Relaxed structures: β-Al0.5In0.25Ga1.25O3/β-AlIn0.5Ga0.5O3 on β-AlIn0.5Ga0.5O3(010)

Each layer is strained to the substrate's lattice, and an alloy is one ordered cell. In a superlattice, the layers' middles were held while the interfaces relaxed.

Bulk beta-Al0.5In0.25Ga1.25O3, strained in its (010) plane (Al0.5In0.25Ga1.25O3), relaxed in r2SCAN:
{"group": "Pm", "cell": {"a": 5.819, "b": 3.037, "c": 12.395, "beta": 102.96}, "sites": [["Al", "1b", 0.2971, 0.5, 0.1487], ["Al", "1b", 0.6845, 0.5, 0.8437], ["Ga", "1a", 0.1993, 0, 0.9088], ["Ga", "1a", 0.3279, 0, 0.6659], ["Ga", "1a", 0.7851, 0, 0.0822], ["Ga", "1b", 0.2132, 0.5, 0.4161], ["Ga", "1b", 0.809, 0.5, 0.6032], ["In", "1a", 0.6781, 0, 0.3397], ["O", "1a", 0.1021, 0, 0.1501], ["O", "1a", 0.2731, 0, 0.5025], ["O", "1a", 0.4436, 0, 0.8309], ["O", "1a", 0.5405, 0, 0.1591], ["O", "1a", 0.7581, 0, 0.5176], ["O", "1a", 0.8829, 0, 0.8387], ["O", "1b", 0.123, 0.5, 0.6705], ["O", "1b", 0.2488, 0.5, 0.9947], ["O", "1b", 0.4056, 0.5, 0.3145], ["O", "1b", 0.5755, 0.5, 0.6843], ["O", "1b", 0.7364, 0.5, 0.9961], ["O", "1b", 0.9161, 0.5, 0.3329]]}

A superlattice of the two layers (21 Al, 24 Ga, 11 In and 84 O atoms), relaxed in r2SCAN:
140
Lattice="5.819 0 0 -2.7792 12.0794 0 0 0 21.408" pbc="T T T"
O 2.941 6.24 0.016
In 0.048 8.037 0.034
O 4.31 0.001 1.511
Al 1.323 1.767 1.504
O 1.485 3.758 1.52
O 4.374 3.971 1.505
Ga 0.066 4.949 1.533
Al 1.682 10.257 1.505
O -1.313 11.995 1.465
Ga 3.011 7.247 1.567
O 1.499 8.316 1.599
O -1.228 8.128 1.674
Ga 4.349 0.999 3.045
O 0.188 1.811 3.032
O 2.701 1.904 3.046
In 2.997 4.07 3.042
O 0.175 6.053 3.015
O 2.808 10.181 3.042
Ga -1.354 10.995 3.02
O 2.937 6.208 3.069
Ga 0.066 8.064 3.081
O 0.28 10.058 3.05
Al 1.316 1.796 4.556
O 1.487 3.798 4.556
O 4.405 4.022 4.556
Ga 0.084 5.027 4.556
Ga 3.031 7.286 4.556
O -1.148 8.099 4.556
O 1.447 8.266 4.556
Al 1.639 10.191 4.556
O -1.317 12.015 4.556
O 1.517 12.032 4.556
Ga 4.34 0.993 6.075
O 0.177 1.814 6.075
O 2.703 1.922 6.075
In 3.002 4.103 6.075
O 0.193 6.07 6.075
O 2.973 6.252 6.075
Ga 0.058 8.043 6.075
O 0.272 10.037 6.075
O 2.806 10.132 6.075
Ga -1.366 10.977 6.075
Al 1.317 1.787 7.595
O 1.483 3.794 7.594
O 4.408 4.021 7.595
Ga 0.085 5.029 7.601
Ga 3.033 7.274 7.594
O -1.149 8.091 7.573
O 1.456 8.272 7.596
Al 1.644 10.216 7.603
O -1.314 12.015 7.595
O 1.517 12.049 7.6
Ga 4.351 0.995 9.133
O 0.193 1.799 9.128
O 2.704 1.899 9.11
In 2.996 4.062 9.111
O 0.182 6.055 9.141
O 2.942 6.205 9.089
Ga 0.07 8.071 9.065
O 0.281 10.07 9.105
O 2.802 10.209 9.122
Ga -1.352 11.005 9.137
O -1.223 8.128 10.479
O 1.486 3.745 10.647
O 4.378 3.976 10.645
Ga 0.072 4.95 10.624
Ga 3.012 7.249 10.593
O 1.502 8.324 10.557
O 4.317 0.034 10.705
Al 1.319 1.761 10.666
Al 1.682 10.276 10.665
O -1.303 11.993 10.696
O 2.943 6.238 12.147
In 0.054 8.034 12.127
Al 4.355 1.005 12.193
O 0.159 1.763 12.187
O 2.754 1.872 12.167
In 2.977 4.06 12.169
O 0.176 5.898 12.2
O 0.277 10.196 12.166
O 2.871 10.265 12.179
Al -1.334 11.049 12.194
O 4.33 0.096 13.715
Al 1.315 1.735 13.713
O 1.485 3.698 13.711
O 4.344 3.93 13.713
Ga 0.054 4.869 13.718
Ga 2.988 7.218 13.71
O -1.3 8.159 13.696
O 1.547 8.376 13.703
Al 1.719 10.329 13.721
O -1.297 11.968 13.711
Al 4.361 1.001 15.25
O 0.17 1.746 15.25
O 2.751 1.848 15.25
In 2.965 4.018 15.25
O 0.145 5.89 15.25
O 2.895 6.189 15.25
In 0.075 8.062 15.25
O 0.289 10.231 15.25
O 2.87 10.334 15.25
Al -1.321 11.079 15.25
O 4.333 0.11 16.789
Al 1.314 1.728 16.789
O 1.477 3.695 16.789
O 4.344 3.929 16.789
Ga 0.051 4.875 16.789
Ga 2.989 7.204 16.789
O -1.304 8.15 16.789
O 1.563 8.384 16.789
Al 1.726 10.352 16.789
O -1.293 11.969 16.789
Al 4.362 1.011 18.311
O 0.169 1.756 18.321
O 2.749 1.851 18.331
In 2.965 4.031 18.322
O 0.14 5.891 18.32
O 2.897 6.199 18.335
In 0.068 8.052 18.333
O 0.289 10.219 18.314
O 2.879 10.306 18.314
Al -1.319 11.066 18.32
O 4.33 0.059 19.803
Al 1.328 1.739 19.846
O 1.486 3.713 19.847
Al 1.725 10.312 19.844
O 4.341 3.924 19.86
Ga 0.047 4.867 19.852
Ga 2.986 7.224 19.868
O -1.307 8.17 19.88
O 1.542 8.373 19.872
O -1.302 11.966 19.856
Ga 4.352 1.012 21.378
O 0.197 1.804 21.38
O 2.699 1.896 21.398
In 2.965 4.072 21.397
O 0.171 5.901 21.366
O 0.274 10.196 21.405
O 2.868 10.263 21.391
Al -1.336 11.049 21.375
